Relaxed structures: Cs4BeAs2

In Cs4BeAs2, every As atom was replaced by Sb or Bi. Each began in the structure of Cs4BeAs2, and the atoms and the lattice relaxed within its symmetry.

Cs4BeAs2 (R-3m), relaxed in SG4 (VASP):
{"group": "R-3m", "cell": {"a": 6.101, "c": 27.067}, "sites": [["As", "6c", 0, 0, 0.0769], ["Be", "3a", 0, 0, 0], ["Cs", "6c", 0, 0, 0.2092], ["Cs", "6c", 0, 0, 0.3686]]}

Cs4BeSb2 (R-3m), relaxed in PBEsol (VASP):
{"group": "R-3m", "cell": {"a": 6.34, "c": 29.129}, "sites": [["Be", "3a", 0, 0, 0], ["Cs", "6c", 0, 0, 0.2081], ["Cs", "6c", 0, 0, 0.3657], ["Sb", "6c", 0, 0, 0.0782]]}

Cs4BeSb2 (R-3m), relaxed in SG4 (VASP):
{"group": "R-3m", "cell": {"a": 6.353, "c": 29.181}, "sites": [["Be", "3a", 0, 0, 0], ["Cs", "6c", 0, 0, 0.2085], ["Cs", "6c", 0, 0, 0.3654], ["Sb", "6c", 0, 0, 0.0781]]}

Cs4BeBi2 (R-3m), relaxed in PBEsol (VASP):
{"group": "R-3m", "cell": {"a": 6.422, "c": 29.635}, "sites": [["Be", "3a", 0, 0, 0], ["Bi", "6c", 0, 0, 0.079], ["Cs", "6c", 0, 0, 0.2081], ["Cs", "6c", 0, 0, 0.3647]]}

Cs4BeBi2 (R-3m), relaxed in LDA (GPAW):
{"group": "R-3m", "cell": {"a": 6.271, "c": 29.161}, "sites": [["Be", "3a", 0, 0, 0], ["Bi", "6c", 0, 0, 0.0792], ["Cs", "6c", 0, 0, 0.2076], ["Cs", "6c", 0, 0, 0.3623]]}

Cs4BeBi2 (R-3m), relaxed in SG4 (VASP):
{"group": "R-3m", "cell": {"a": 6.441, "c": 29.727}, "sites": [["Be", "3a", 0, 0, 0], ["Bi", "6c", 0, 0, 0.0789], ["Cs", "6c", 0, 0, 0.2085], ["Cs", "6c", 0, 0, 0.3641]]}

Cs4BeSb2 (R-3m), held on the lattice of Cs4BeAs2, relaxed in r2SCAN (VASP):
{"group": "R-3m", "cell": {"a": 6.218, "c": 27.319}, "sites": [["Be", "3a", 0, 0, 0], ["Cs", "6c", 0, 0, 0.2117], ["Cs", "6c", 0, 0, 0.365], ["Sb", "6c", 0, 0, 0.0813]]}

Cs4BeSb2 (R-3m), held on the lattice of Cs4BeAs2, relaxed in PBEsol (VASP):
{"group": "R-3m", "cell": {"a": 6.093, "c": 27.021}, "sites": [["Be", "3a", 0, 0, 0], ["Cs", "6c", 0, 0, 0.2117], ["Cs", "6c", 0, 0, 0.365], ["Sb", "6c", 0, 0, 0.0822]]}

Cs4BeSb2 (R-3m), held on the lattice of Cs4BeAs2, relaxed in SG4 (VASP):
{"group": "R-3m", "cell": {"a": 6.101, "c": 27.068}, "sites": [["Be", "3a", 0, 0, 0], ["Cs", "6c", 0, 0, 0.2117], ["Cs", "6c", 0, 0, 0.365], ["Sb", "6c", 0, 0, 0.0821]]}
